Relaxed crystal structures

Ba3Co3Fe2O12 (Ia-3d), relaxed in r2SCAN+U:
{"group": "Ia-3d", "cell": {"a": 12.999}, "sites": [["Ba", "24c", 0.125, 0, 0.25], ["Fe", "16a", 0, 0, 0], ["Co", "24d", 0.375, 0, 0.25], ["O", "96h", 0.0407, 0.0396, 0.6464]]}

Y3Ni3Fe2O12 (Ia-3d), relaxed in r2SCAN+U:
{"group": "Ia-3d", "cell": {"a": 12.303}, "sites": [["Y", "24c", 0.125, 0, 0.25], ["Fe", "16a", 0, 0, 0], ["Ni", "24d", 0.375, 0, 0.25], ["O", "96h", 0.0275, 0.0559, 0.6508]]}

Na3Fe5O12 (I41/acd), relaxed in r2SCAN+U:
{"group": "I4_1/acd", "origin": 2, "cell": {"a": 12.315, "c": 12.031}, "sites": [["Na", "8b", 0, 0.25, 0.125], ["Na", "16e", 0.1249, 0, 0.25], ["Fe", "8a", 0, 0.25, 0.375], ["Fe", "16c", 0, 0, 0], ["Fe", "16e", 0.3753, 0, 0.25], ["O", "32g", 0.0284, 0.0465, 0.6409], ["O", "32g", 0.0561, 0.1591, 0.9567], ["O", "32g", 0.1408, 0.0291, 0.4595]]}

Ca3Co3Fe2O12 (Pm), relaxed in r2SCAN+U:
{"group": "Pm", "cell": {"a": 5.31, "b": 7.375, "c": 5.215, "beta": 89.37}, "sites": [["Co", "1a", 0.04, 0, 0.99], ["Ca", "1a", 0.5238, 0, 0.5436], ["Ca", "1b", 0.4328, 0.5, 0.5277], ["Ca", "1b", 0.934, 0.5, 0.0457], ["Fe", "2c", -0.0207, 0.2462, 0.5284], ["Co", "2c", 0.4788, 0.2457, 0.0396], ["O", "1a", 0.416, 0, 0.1197], ["O", "1a", 0.9666, 0, 0.4141], ["O", "1b", -0.0228, 0.5, 0.6113], ["O", "1b", 0.5054, 0.5, 0.9556], ["O", "2c", 0.2582, 0.2045, 0.7516], ["O", "2c", 0.1958, 0.302, 0.2546], ["O", "2c", 0.6843, 0.2843, 0.333], ["O", "2c", 0.7794, 0.1872, 0.8403]]}
